Relaxed surfaces of InBi3Y2 (P-3m1)

Miller indices refer to the conventional cell with roughly a = 4.5 Å, c = 10.9 Å. A slab's termination, or an adsorbate's site, needn't be the most stable one. Unless it was free, the lattice is the bulk crystal's, which may come from another functional.

A (0001) slab (6 Bi, 2 In and 4 Y atoms), relaxed in r2SCAN with the first 4 atoms held:
12
Lattice="4.4459 0 0 0 7.7006 0 0 0 24.5795" pbc="T T F"
Y 2.223 1.283 11.353
Y 0 5.134 11.353
Bi 0 0 13.188
Bi 2.223 3.85 13.188
In 0 0.017 7.815
In 2.223 3.871 7.819
Bi 0 2.576 9.581
Bi 2.223 6.429 9.582
Y 0 2.418 14.931
Y 2.223 6.505 14.916
Bi 2.223 1.27 17.165
Bi 0 6.832 17.462

A (01-13) slab (30 Bi, 10 In and 20 Y atoms), relaxed in r2SCAN with the first 22 atoms held:
60
Lattice="8.8919 0 0 -2.223 16.0032 0 0 0 28.6243" pbc="T T F"
Bi 0 13.833 12.056
Bi 4.446 13.833 12.056
Y 2.223 11.588 12.543
Y 6.669 11.588 12.543
Bi 0 9.391 12.98
Bi 4.446 9.391 12.98
Y 2.223 7.194 13.416
Y 6.669 7.194 13.416
Bi 0 4.949 13.904
Bi 4.446 4.949 13.904
In 2.223 2.779 14.312
In 6.669 2.779 14.312
Bi 0 0.609 14.721
Bi 4.446 0.609 14.721
Y 0 14.367 15.208
Y 4.446 14.367 15.208
Bi 2.223 12.17 15.645
Bi 6.669 12.17 15.645
Y 0 9.974 16.081
Y 4.446 9.974 16.081
Bi 2.223 7.728 16.569
Bi 6.669 7.728 16.569
Bi 6.678 13.674 7.795
Bi 2.226 15.154 7.814
Bi 0.005 2.5 8.773
Bi 2.218 10.662 8.875
In 0.403 12.847 9.114
In 4.068 12.826 9.119
Bi 6.674 10.859 9.387
Y -0.25 15.824 9.481
Y 4.702 15.815 9.481
Y -0.001 8.825 10.018
Y 4.444 8.835 10.02
Bi 2.233 6.713 10.125
Bi 6.657 6.737 10.111
Bi 2.252 2.504 10.938
Bi 6.639 2.502 10.923
Y -0.006 4.805 10.9
Y 4.448 4.767 10.857
In 2.223 15.971 11.744
In 0.003 0.178 11.895
In 4.443 5.38 16.729
In 0 5.59 16.88
Y 4.452 0.754 17.724
Bi 2.194 3.054 17.687
Bi 6.699 3.056 17.702
Y -0.002 0.791 17.767
Bi -0.01 14.849 18.499
Bi 4.458 14.825 18.513
Y 2.224 12.737 18.606
Y 6.671 12.727 18.604
Y 2.473 5.737 19.143
Y 6.413 5.747 19.144
Bi 4.441 10.702 19.238
In 1.82 8.715 19.511
In 7.047 8.736 19.506
Bi 0.005 10.899 19.75
Bi 4.441 3.059 19.851
Bi -0.003 6.407 20.811
Bi 4.437 7.888 20.83

A (01-12) slab (15 Bi, 5 In and 10 Y atoms), relaxed in r2SCAN:
30
Lattice="4.4459 0 0 0 13.49 0 0 0 28.0018" pbc="T T F"
Bi 2.223 2.178 7.045
Bi 2.223 6.787 7.412
Bi 2.223 11.328 7.502
Y 0 9.043 7.74
Y 0 4.565 7.754
In 0 13.425 7.923
In 2.223 2.453 9.984
Y 2.223 6.832 10.64
Bi 0 9.107 10.785
Y 2.223 11.397 10.752
Bi 0 0.352 10.919
Bi 0 4.418 10.859
Bi 2.223 6.566 13.785
Y 0 8.857 13.903
In 0 4.396 14.001
Bi 2.223 11.141 14.001
Y 0 13.424 14.099
Bi 2.223 2.225 14.216
Bi 0 4.374 17.143
Bi 0 8.44 17.082
Y 2.223 10.885 17.249
Bi 0 13.175 17.216
Y 2.223 1.96 17.362
In 2.223 6.339 18.018
In 0 8.857 20.078
Y 0 4.226 20.248
Y 0 13.239 20.262
Bi 2.223 10.953 20.5
Bi 2.223 2.005 20.59
Bi 2.223 6.614 20.956
